Relaxed structures from a DFT study of CHF3 adsorbed on β-Si3N4(0001) with 6.0 OH and 6.0 NH per nm²

They can include metastable forms and reference structures, such as a clean host or a free molecule. Learned potentials proposed many of the starting structures, and made any amorphous part.

A slab (CF3H37N60O9Si45), relaxed in r2SCAN+rVV10 with the first 60 atoms held:
155
Lattice="13.1581 0 0 -6.5791 11.3953 0 0 0 25" pbc="T T F"
H 10.907 0.976 5
H 6.859 1.361 5
H 1.971 1.461 5
H 4.328 4.775 5
H 0.28 5.159 5
H 8.55 5.26 5
H -2.251 8.573 5
H 6.859 8.957 5
H 1.971 9.058 5
H 4.546 1.866 5.36
H -0.657 2.727 5.36
H 9.268 3.005 5.359
H -2.033 5.664 5.36
H 5.922 6.525 5.36
H 2.689 6.803 5.359
H 4.546 9.463 5.36
H -0.657 10.323 5.36
H -3.89 10.602 5.359
N 8.772 0 6.197
Si 10.487 0.212 6.197
Si 7.731 1.379 6.197
Si 1.52 2.207 6.197
N -0.203 2.392 6.197
N 4.609 2.426 6.197
N 8.752 2.779 6.197
N 2.193 3.798 6.197
Si 3.908 4.011 6.197
Si 1.152 5.177 6.197
Si 8.099 6.006 6.197
N -1.97 6.225 6.197
N 6.376 6.191 6.197
N 2.173 6.577 6.197
N -4.386 7.597 6.197
Si -2.672 7.809 6.197
Si 7.731 8.975 6.197
Si 1.52 9.804 6.197
N -0.203 9.989 6.197
N 4.609 10.023 6.197
N -4.406 10.375 6.197
N 4.386 0 7.649
N 10.985 1.02 7.649
N 1.97 1.372 7.649
N 6.782 1.406 7.649
Si 5.059 1.591 7.649
Si -1.152 2.42 7.649
Si 9.251 3.586 7.649
N -2.193 3.799 7.649
N 4.406 4.818 7.649
N 0.203 5.205 7.649
N 8.549 5.171 7.649
Si -1.52 5.389 7.649
Si 5.427 6.218 7.649
Si 2.672 7.384 7.649
N 4.386 7.597 7.649
N -2.173 8.617 7.649
N 1.97 8.969 7.649
N 6.782 9.003 7.649
Si 5.059 9.188 7.649
Si -1.152 10.017 7.649
Si -3.908 11.183 7.649
N 8.772 0 9.121
Si 10.492 0.198 9.098
Si 7.739 1.39 9.098
Si 1.505 2.209 9.099
N -0.221 2.396 9.099
N 4.614 2.409 9.1
N 8.765 2.79 9.098
N 2.193 3.798 9.119
Si 3.913 3.997 9.099
Si 1.162 5.189 9.098
Si 8.083 6.009 9.098
N -1.966 6.207 9.098
N 6.357 6.196 9.1
N 2.187 6.59 9.101
N -4.386 7.597 9.119
Si -2.666 7.796 9.098
Si 7.74 8.989 9.099
Si 1.504 9.806 9.099
N -0.222 9.994 9.101
N 4.613 10.005 9.101
N -4.393 10.389 9.101
N 10.996 0.993 10.549
N 0.221 5.228 10.548
N 8.521 5.174 10.547
N 1.941 1.376 10.552
N 6.8 1.43 10.552
Si 5.078 1.588 10.565
Si -1.165 2.405 10.561
Si 9.247 3.607 10.558
N 4.415 4.792 10.55
Si -1.499 5.385 10.56
Si 5.413 6.202 10.565
Si 2.664 7.404 10.565
N -2.162 8.589 10.551
N 1.94 8.974 10.552
N 6.801 9.025 10.551
Si 5.08 9.184 10.564
Si -1.167 10.002 10.564
Si -3.915 11.202 10.567
N 4.386 0.001 10.66
N -2.192 3.799 10.655
N 4.386 7.597 10.664
Si 10.471 0.222 12.017
Si 7.739 1.365 12.014
Si 1.532 2.218 12.019
N -0.171 2.424 11.967
N 4.57 2.445 11.97
N 8.768 2.735 11.964
Si 3.889 4.019 12.019
Si 1.151 5.158 12.017
Si 8.115 6.014 12.015
N -2.014 6.236 11.965
N 6.412 6.215 11.969
N 2.177 6.534 11.972
Si -2.688 7.813 12.016
Si 7.734 8.955 12.018
Si 1.533 9.817 12.018
N -0.17 10.022 11.971
N 4.568 10.041 11.97
N -4.399 10.33 11.972
N 8.773 0.001 12.147
N 2.191 3.799 12.142
N 8.772 7.594 12.141
H 4.125 1.825 12.648
H 9.538 2.644 12.626
H -0.478 3.135 12.63
H -2.477 5.615 12.629
H 2.948 6.439 12.633
H 6.106 6.926 12.634
H 4.107 9.42 12.635
H -3.637 10.254 12.646
H -0.492 10.722 12.638
H 6.04 1.99 13.24
H 8.45 4.233 13.244
H -0.557 5.759 13.247
H 1.866 8.038 13.249
H 1.866 0.446 13.27
O 10.927 1.09 13.321
O 2.038 1.398 13.331
O 6.773 1.357 13.329
H 11.844 1.4 13.251
O 4.341 4.892 13.321
O 0.17 5.119 13.319
H 5.261 5.193 13.259
O 8.639 5.183 13.318
O -2.232 8.662 13.328
O 6.753 8.912 13.322
H -1.324 8.996 13.26
O 2.052 8.988 13.324
H 6.032 9.557 13.258
F -2.146 11.355 14.342
F 4.573 1.989 15.114
C 4.74 0.699 15.434
H 5.769 0.507 15.736
F 3.877 0.385 16.396

A slab (CF3H37N60O9Si45), relaxed in r2SCAN+rVV10 with the first 60 atoms held:
155
Lattice="13.1581 0 0 -6.5791 11.3953 0 0 0 25" pbc="T T F"
H 10.907 0.976 5
H 6.859 1.361 5
H 1.971 1.461 5
H 4.328 4.775 5
H 0.28 5.159 5
H 8.55 5.26 5
H -2.251 8.573 5
H 6.859 8.957 5
H 1.971 9.058 5
H 4.546 1.866 5.36
H -0.657 2.727 5.36
H 9.268 3.005 5.359
H -2.033 5.664 5.36
H 5.922 6.525 5.36
H 2.689 6.803 5.359
H 4.546 9.463 5.36
H -0.657 10.323 5.36
H -3.89 10.602 5.359
N 8.772 0 6.197
Si 10.487 0.212 6.197
Si 7.731 1.379 6.197
Si 1.52 2.207 6.197
N -0.203 2.392 6.197
N 4.609 2.426 6.197
N 8.752 2.779 6.197
N 2.193 3.798 6.197
Si 3.908 4.011 6.197
Si 1.152 5.177 6.197
Si 8.099 6.006 6.197
N -1.97 6.225 6.197
N 6.376 6.191 6.197
N 2.173 6.577 6.197
N -4.386 7.597 6.197
Si -2.672 7.809 6.197
Si 7.731 8.975 6.197
Si 1.52 9.804 6.197
N -0.203 9.989 6.197
N 4.609 10.023 6.197
N -4.406 10.375 6.197
N 4.386 0 7.649
N 10.985 1.02 7.649
N 1.97 1.372 7.649
N 6.782 1.406 7.649
Si 5.059 1.591 7.649
Si -1.152 2.42 7.649
Si 9.251 3.586 7.649
N -2.193 3.799 7.649
N 4.406 4.818 7.649
N 0.203 5.205 7.649
N 8.549 5.171 7.649
Si -1.52 5.389 7.649
Si 5.427 6.218 7.649
Si 2.672 7.384 7.649
N 4.386 7.597 7.649
N -2.173 8.617 7.649
N 1.97 8.969 7.649
N 6.782 9.003 7.649
Si 5.059 9.188 7.649
Si -1.152 10.017 7.649
Si -3.908 11.183 7.649
N 8.773 0 9.12
Si 10.493 0.198 9.099
Si 7.741 1.391 9.097
Si 1.503 2.21 9.098
N -0.222 2.397 9.101
N 4.612 2.409 9.1
N 8.764 2.792 9.1
N 2.192 3.799 9.119
Si 3.913 3.997 9.099
Si 1.16 5.189 9.098
Si 8.085 6.009 9.098
N -1.966 6.207 9.1
N 6.358 6.194 9.101
N 2.188 6.589 9.1
N -4.386 7.598 9.116
Si -2.666 7.795 9.097
Si 7.74 8.988 9.098
Si 1.506 9.806 9.098
N -0.22 9.995 9.099
N 4.612 10.004 9.1
N -4.393 10.389 9.1
N 1.943 1.377 10.549
N 6.797 1.422 10.545
N 0.219 5.226 10.549
N 8.528 5.179 10.549
N -2.162 8.593 10.546
N 1.945 8.971 10.549
N 6.798 9.026 10.548
N 10.994 0.994 10.551
Si 5.077 1.586 10.562
Si -1.167 2.405 10.566
Si 9.241 3.605 10.567
N 4.416 4.792 10.551
Si -1.502 5.386 10.565
Si 5.418 6.2 10.568
Si 2.668 7.401 10.564
Si 5.078 9.183 10.564
Si -1.164 10.002 10.561
Si -3.916 11.202 10.564
N 4.385 0 10.664
N 10.963 3.799 10.666
N 4.389 7.594 10.667
Si 10.469 0.224 12.019
Si 7.731 1.355 12.009
Si 1.535 2.217 12.016
N -0.168 2.417 11.971
N 4.571 2.443 11.973
N 8.742 2.733 11.961
Si 3.89 4.02 12.018
Si 1.151 5.156 12.016
Si 8.123 6.018 12.016
N -2.007 6.247 11.97
N 6.419 6.204 11.973
N 2.178 6.531 11.97
Si -2.688 7.822 12.013
Si 7.73 8.957 12.014
Si 1.537 9.811 12.016
N -0.166 10.013 11.967
N 4.566 10.042 11.969
N -4.404 10.334 11.971
N 2.193 3.797 12.139
N -4.384 7.603 12.13
N 2.192 11.392 12.148
H 4.091 1.823 12.627
H -0.476 3.124 12.638
H -2.47 5.629 12.636
H 2.946 6.44 12.634
H 6.104 6.899 12.65
H 4.108 9.421 12.635
H -3.633 10.238 12.632
H -0.472 10.728 12.627
H 9.473 2.697 12.67
H 1.873 0.44 13.246
H 6.006 1.948 13.205
H -1.314 8.998 13.244
O 10.924 1.083 13.329
O 6.733 1.307 13.306
O 2.064 1.389 13.319
H 11.842 1.39 13.267
O 4.329 4.886 13.329
O 0.173 5.115 13.321
H 5.261 5.15 13.313
O 8.681 5.239 13.334
H -0.552 5.756 13.255
H 1.867 8.034 13.252
O -2.233 8.694 13.316
O 6.752 8.913 13.32
O 2.057 8.983 13.323
H 6.028 9.555 13.255
H 8.41 4.318 13.426
F 8.742 2.858 15.117
F 6.702 3.606 15.123
H 7.191 1.769 15.768
C 7.563 2.792 15.764
F 7.74 3.262 16.997
